Relaxed structures from a DFT study of SO2 adsorbed on β-Si3N4(0001) with 6.0 NH2 and 6.0 NH per nm²

They can include metastable forms and reference structures, such as a clean host or a free molecule. Learned potentials proposed many of the starting structures, and made any amorphous part.

A slab (H45N69O2SSi45), relaxed in r2SCAN+rVV10 with the first 60 atoms held:
162
Lattice="13.1581 0 0 -6.5791 11.3953 0 0 0 26" pbc="T T F"
H 10.907 0.976 5
H 6.859 1.361 5
H 1.971 1.461 5
H 4.328 4.775 5
H 0.28 5.159 5
H 8.55 5.26 5
H -2.251 8.573 5
H 6.859 8.957 5
H 1.971 9.058 5
H 4.546 1.866 5.36
H -0.657 2.727 5.36
H 9.268 3.005 5.359
H -2.033 5.664 5.36
H 5.922 6.525 5.36
H 2.689 6.803 5.359
H 4.546 9.463 5.36
H -0.657 10.323 5.36
H -3.89 10.602 5.359
N 8.772 0 6.197
Si 10.487 0.212 6.197
Si 7.731 1.379 6.197
Si 1.52 2.207 6.197
N -0.203 2.392 6.197
N 4.609 2.426 6.197
N 8.752 2.779 6.197
N 2.193 3.798 6.197
Si 3.908 4.011 6.197
Si 1.152 5.177 6.197
Si 8.099 6.006 6.197
N -1.97 6.225 6.197
N 6.376 6.191 6.197
N 2.173 6.577 6.197
N -4.386 7.597 6.197
Si -2.672 7.809 6.197
Si 7.731 8.975 6.197
Si 1.52 9.804 6.197
N -0.203 9.989 6.197
N 4.609 10.023 6.197
N -4.406 10.375 6.197
N 4.386 0 7.649
N 10.985 1.02 7.649
N 1.97 1.372 7.649
N 6.782 1.406 7.649
Si 5.059 1.591 7.649
Si -1.152 2.42 7.649
Si 9.251 3.586 7.649
N -2.193 3.799 7.649
N 4.406 4.818 7.649
N 0.203 5.205 7.649
N 8.549 5.171 7.649
Si -1.52 5.389 7.649
Si 5.427 6.218 7.649
Si 2.672 7.384 7.649
N 4.386 7.597 7.649
N -2.173 8.617 7.649
N 1.97 8.969 7.649
N 6.782 9.003 7.649
Si 5.059 9.188 7.649
Si -1.152 10.017 7.649
Si -3.908 11.183 7.649
N 8.773 0 9.128
Si 10.493 0.202 9.103
Si 7.74 1.39 9.102
Si 1.505 2.208 9.101
N -0.219 2.391 9.095
N 4.619 2.413 9.094
N 8.76 2.794 9.096
N 2.191 3.798 9.129
Si 3.911 3.997 9.102
Si 1.157 5.189 9.103
Si 8.088 6.005 9.105
N -1.962 6.211 9.096
N 6.361 6.191 9.096
N 2.179 6.591 9.095
N -4.386 7.598 9.133
Si -2.663 7.797 9.104
Si 7.739 8.986 9.097
Si 1.506 9.805 9.103
N -0.219 9.986 9.095
N 4.618 10.01 9.095
N -4.399 10.389 9.094
Si -3.903 11.205 10.549
N 4.392 0 10.644
N 10.994 1 10.558
N 1.953 1.376 10.555
N 6.8 1.418 10.556
Si 5.082 1.588 10.555
Si -1.161 2.407 10.558
Si 9.247 3.602 10.559
N -2.192 3.797 10.649
N 4.403 4.801 10.556
N 0.215 5.219 10.558
N 8.537 5.179 10.561
Si -1.505 5.384 10.559
Si 5.409 6.203 10.55
Si 2.661 7.401 10.557
N 4.382 7.595 10.649
N -2.17 8.597 10.561
N 1.951 8.975 10.557
N 6.791 9.016 10.555
Si 5.066 9.181 10.554
Si -1.16 10.002 10.558
N -0.153 2.418 11.938
N 4.57 2.452 11.934
N 8.757 2.723 11.94
N -2.025 6.247 11.941
N 6.424 6.207 11.92
N 2.17 6.523 11.938
N -0.158 10.012 11.941
N 4.567 10.044 11.942
N -4.383 10.316 11.928
Si 10.479 0.227 12.023
Si 7.727 1.36 12.023
Si 1.542 2.209 12.02
Si 3.901 4.02 12.022
Si 1.143 5.16 12.022
Si 8.114 5.999 12.032
Si -2.682 7.821 12.026
Si 7.745 8.959 11.986
Si 1.536 9.804 12.026
N 2.194 3.799 12.18
N 8.763 7.596 12.192
N 2.197 11.391 12.177
H 4.17 1.821 12.626
H 9.508 2.683 12.629
H -0.492 3.096 12.62
H -2.431 5.617 12.633
H 2.918 6.504 12.63
H 4.119 9.416 12.612
H -3.619 10.257 12.602
H -0.496 10.689 12.624
H 5.981 6.651 12.712
N 10.926 1.117 13.431
N 6.728 1.283 13.428
N 2.111 1.378 13.422
N 4.339 4.893 13.446
N 0.144 5.085 13.427
N 8.652 5.18 13.449
N -2.252 8.724 13.435
N 2.105 8.976 13.423
H 6.19 9.95 13.428
H 11.903 1.345 13.548
N 6.775 9.118 13.465
H 1.821 0.421 13.559
H 6.071 2.034 13.583
H 8.355 4.219 13.551
H -0.524 5.827 13.576
H 1.789 8.037 13.607
H -1.274 8.938 13.569
H 5.312 4.992 13.697
H 10.531 0.762 14.292
H 7.216 1.04 14.278
H 2.069 1.906 14.282
H 3.798 4.645 14.263
H 0.621 4.839 14.282
H 8.467 5.699 14.299
H -2.672 8.382 14.288
H 7.388 9.172 14.276
H 2.219 9.514 14.269
S 5.193 7.88 14.692
O 6.12 6.922 15.275
O 4.823 8.999 15.539

A slab (H45N69O2SSi45), relaxed in r2SCAN+rVV10 with the first 60 atoms held:
162
Lattice="13.1581 0 0 -6.5791 11.3953 0 0 0 26" pbc="T T F"
H 10.907 0.976 5
H 6.859 1.361 5
H 1.971 1.461 5
H 4.328 4.775 5
H 0.28 5.159 5
H 8.55 5.26 5
H -2.251 8.573 5
H 6.859 8.957 5
H 1.971 9.058 5
H 4.546 1.866 5.36
H -0.657 2.727 5.36
H 9.268 3.005 5.359
H -2.033 5.664 5.36
H 5.922 6.525 5.36
H 2.689 6.803 5.359
H 4.546 9.463 5.36
H -0.657 10.323 5.36
H -3.89 10.602 5.359
N 8.772 0 6.197
Si 10.487 0.212 6.197
Si 7.731 1.379 6.197
Si 1.52 2.207 6.197
N -0.203 2.392 6.197
N 4.609 2.426 6.197
N 8.752 2.779 6.197
N 2.193 3.798 6.197
Si 3.908 4.011 6.197
Si 1.152 5.177 6.197
Si 8.099 6.006 6.197
N -1.97 6.225 6.197
N 6.376 6.191 6.197
N 2.173 6.577 6.197
N -4.386 7.597 6.197
Si -2.672 7.809 6.197
Si 7.731 8.975 6.197
Si 1.52 9.804 6.197
N -0.203 9.989 6.197
N 4.609 10.023 6.197
N -4.406 10.375 6.197
N 4.386 0 7.649
N 10.985 1.02 7.649
N 1.97 1.372 7.649
N 6.782 1.406 7.649
Si 5.059 1.591 7.649
Si -1.152 2.42 7.649
Si 9.251 3.586 7.649
N -2.193 3.799 7.649
N 4.406 4.818 7.649
N 0.203 5.205 7.649
N 8.549 5.171 7.649
Si -1.52 5.389 7.649
Si 5.427 6.218 7.649
Si 2.672 7.384 7.649
N 4.386 7.597 7.649
N -2.173 8.617 7.649
N 1.97 8.969 7.649
N 6.782 9.003 7.649
Si 5.059 9.188 7.649
Si -1.152 10.017 7.649
Si -3.908 11.183 7.649
N 8.774 -0.001 9.128
Si 10.495 0.2 9.103
Si 7.741 1.388 9.101
Si 1.505 2.211 9.092
N -0.22 2.389 9.097
N 4.614 2.414 9.099
N 8.76 2.793 9.096
N 2.191 3.799 9.121
Si 3.91 4.004 9.103
Si 1.158 5.191 9.102
Si 8.084 6.006 9.103
N -1.962 6.21 9.096
N 6.359 6.19 9.096
N 2.181 6.592 9.095
N -4.387 7.597 9.129
Si -2.666 7.795 9.101
Si 7.737 8.986 9.103
Si 1.508 9.804 9.102
N -0.217 9.987 9.094
N 4.619 10.011 9.096
N -4.398 10.388 9.094
N 1.961 1.376 10.543
N 10.987 1.002 10.56
N 6.799 1.406 10.557
Si 5.08 1.583 10.55
Si -1.165 2.406 10.56
Si 9.247 3.606 10.557
N 4.397 4.81 10.555
N 0.217 5.217 10.555
N 8.533 5.178 10.557
Si -1.5 5.387 10.559
Si 5.414 6.206 10.559
Si 2.668 7.401 10.558
N -2.172 8.599 10.555
N 1.953 8.975 10.556
N 6.796 9.021 10.558
Si 5.075 9.186 10.559
Si -1.162 9.999 10.554
Si -3.907 11.195 10.553
N -2.189 11.391 10.649
N -2.191 3.798 10.654
N 4.387 7.599 10.651
N -0.154 2.403 11.946
N 4.585 2.47 11.923
N 8.747 2.732 11.939
N 6.418 6.206 11.943
N -2.008 6.255 11.94
N 2.169 6.531 11.94
N -0.156 10.009 11.937
N 4.564 10.053 11.94
N -4.399 10.325 11.943
Si 10.475 0.229 12.027
Si 7.731 1.364 12.017
Si 1.54 2.239 11.977
Si 3.905 4.035 12.029
Si 1.142 5.168 12.025
Si 8.115 6.007 12.024
Si -2.682 7.821 12.02
Si 7.721 8.96 12.023
Si 1.539 9.8 12.023
N 2.2 3.803 12.142
N -4.387 7.599 12.178
N 2.189 11.392 12.182
H 9.502 2.686 12.623
H -0.482 3.093 12.625
H -2.405 5.623 12.635
H 2.912 6.499 12.636
H 6.071 6.866 12.637
H 4.157 9.419 12.627
H -3.625 10.238 12.603
H -0.536 10.631 12.645
H 4.721 1.935 12.77
H 1.618 0.395 13.433
N 10.895 1.137 13.431
N 0.166 5.063 13.435
N 8.688 5.187 13.431
N -2.25 8.732 13.425
N 6.726 8.898 13.431
N 2.097 8.978 13.433
N 6.747 1.349 13.456
N 1.915 1.37 13.47
N 4.309 4.882 13.465
H 11.863 1.37 13.598
H 8.396 4.234 13.582
H -0.492 5.804 13.623
H 1.787 8.031 13.596
H -1.266 8.883 13.596
H 6.055 9.64 13.569
H 5.268 5.116 13.668
H 2.888 1.376 13.759
H 6.398 2.247 13.764
H 7.209 0.898 14.235
H 10.435 0.853 14.284
H 3.783 4.614 14.288
H 0.669 4.773 14.266
H 8.656 5.726 14.284
H -2.722 8.442 14.271
H 7.217 8.688 14.289
H 2.104 9.521 14.284
S 1.113 2.203 15.427
O 1.922 3.417 15.461
O 1.597 1.107 16.244

A slab (H45N69O2SSi45), relaxed in r2SCAN+rVV10 with the first 60 atoms held:
162
Lattice="13.1581 0 0 -6.5791 11.3953 0 0 0 26" pbc="T T F"
H 10.907 0.976 5
H 6.859 1.361 5
H 1.971 1.461 5
H 4.328 4.775 5
H 0.28 5.159 5
H 8.55 5.26 5
H -2.251 8.573 5
H 6.859 8.957 5
H 1.971 9.058 5
H 4.546 1.866 5.36
H -0.657 2.727 5.36
H 9.268 3.005 5.359
H -2.033 5.664 5.36
H 5.922 6.525 5.36
H 2.689 6.803 5.359
H 4.546 9.463 5.36
H -0.657 10.323 5.36
H -3.89 10.602 5.359
N 8.772 0 6.197
Si 10.487 0.212 6.197
Si 7.731 1.379 6.197
Si 1.52 2.207 6.197
N -0.203 2.392 6.197
N 4.609 2.426 6.197
N 8.752 2.779 6.197
N 2.193 3.798 6.197
Si 3.908 4.011 6.197
Si 1.152 5.177 6.197
Si 8.099 6.006 6.197
N -1.97 6.225 6.197
N 6.376 6.191 6.197
N 2.173 6.577 6.197
N -4.386 7.597 6.197
Si -2.672 7.809 6.197
Si 7.731 8.975 6.197
Si 1.52 9.804 6.197
N -0.203 9.989 6.197
N 4.609 10.023 6.197
N -4.406 10.375 6.197
N 4.386 0 7.649
N 10.985 1.02 7.649
N 1.97 1.372 7.649
N 6.782 1.406 7.649
Si 5.059 1.591 7.649
Si -1.152 2.42 7.649
Si 9.251 3.586 7.649
N -2.193 3.799 7.649
N 4.406 4.818 7.649
N 0.203 5.205 7.649
N 8.549 5.171 7.649
Si -1.52 5.389 7.649
Si 5.427 6.218 7.649
Si 2.672 7.384 7.649
N 4.386 7.597 7.649
N -2.173 8.617 7.649
N 1.97 8.969 7.649
N 6.782 9.003 7.649
Si 5.059 9.188 7.649
Si -1.152 10.017 7.649
Si -3.908 11.183 7.649
N 8.771 0.003 9.128
Si 10.492 0.203 9.102
Si 7.737 1.392 9.103
Si 1.504 2.206 9.103
N -0.22 2.391 9.095
N 4.62 2.414 9.097
N 8.758 2.793 9.096
N 2.194 3.796 9.122
Si 3.912 3.997 9.093
Si 1.156 5.183 9.103
Si 8.086 6.006 9.103
N -1.961 6.211 9.097
N 6.36 6.192 9.094
N 2.181 6.587 9.098
N -4.385 7.596 9.129
Si -2.664 7.797 9.103
Si 7.74 8.987 9.101
Si 1.506 9.809 9.101
N -0.22 9.988 9.096
N 4.617 10.012 9.094
N -4.398 10.39 9.096
N 4.407 4.809 10.544
Si 2.668 7.407 10.55
N 10.988 1.003 10.556
N 1.952 1.379 10.556
N 6.796 1.417 10.559
Si 5.078 1.587 10.56
Si -1.165 2.409 10.558
Si 9.244 3.601 10.559
N 0.215 5.202 10.555
N 8.527 5.174 10.558
Si -1.503 5.385 10.56
Si 5.416 6.213 10.553
N 4.387 7.603 10.649
N -2.171 8.599 10.557
N 1.961 8.983 10.556
N 6.797 9.013 10.555
Si 5.079 9.189 10.553
Si -1.167 10.004 10.557
Si -3.915 11.201 10.559
N 4.385 0.002 10.653
N 10.962 3.799 10.651
N -0.161 2.411 11.94
N 4.575 2.463 11.944
N 8.748 2.725 11.94
N 6.415 6.222 11.944
N -2.004 6.255 11.944
N 2.148 6.533 11.923
N -0.161 10.009 11.939
N 4.568 10.055 11.936
N -4.413 10.328 11.94
Si 10.48 0.232 12.023
Si 7.722 1.361 12.027
Si 1.533 2.202 12.027
Si 3.871 4.012 11.979
Si 1.133 5.162 12.028
Si 8.118 6.006 12.024
Si -2.681 7.824 12.024
Si 7.726 8.961 12.019
Si 1.532 9.812 12.016
N 2.185 3.802 12.147
N 8.771 7.595 12.178
N 2.198 11.394 12.181
H 4.147 1.834 12.625
H 9.498 2.693 12.629
H -0.508 3.067 12.638
H -2.401 5.623 12.638
H 6.106 6.941 12.6
H 4.217 9.416 12.644
H -3.668 10.301 12.635
H -0.497 10.688 12.622
H 2.561 6.904 12.767
N 10.912 1.126 13.433
N 6.727 1.267 13.432
N 2.107 1.407 13.436
H 5.423 5.035 13.414
N 8.668 5.176 13.431
N -2.257 8.73 13.431
N 6.719 8.879 13.424
N 4.44 4.769 13.471
N 0.196 5.094 13.464
N 2.042 8.968 13.454
H 1.796 0.468 13.626
H 11.887 1.326 13.599
H 6.046 1.991 13.607
H 8.354 4.226 13.572
H -1.286 8.955 13.583
H 6.097 9.655 13.595
H -0.484 5.81 13.665
H 3.921 5.58 13.792
H 1.453 8.201 13.752
H 2.179 9.596 14.236
H 10.435 0.862 14.282
H 7.206 1.001 14.28
H 2.124 1.986 14.268
H 0.686 4.77 14.289
H 8.604 5.708 14.288
H -2.709 8.433 14.284
H 7.206 8.613 14.27
S 4.208 3.574 15.396
O 2.758 3.687 15.511
O 4.976 4.483 16.222
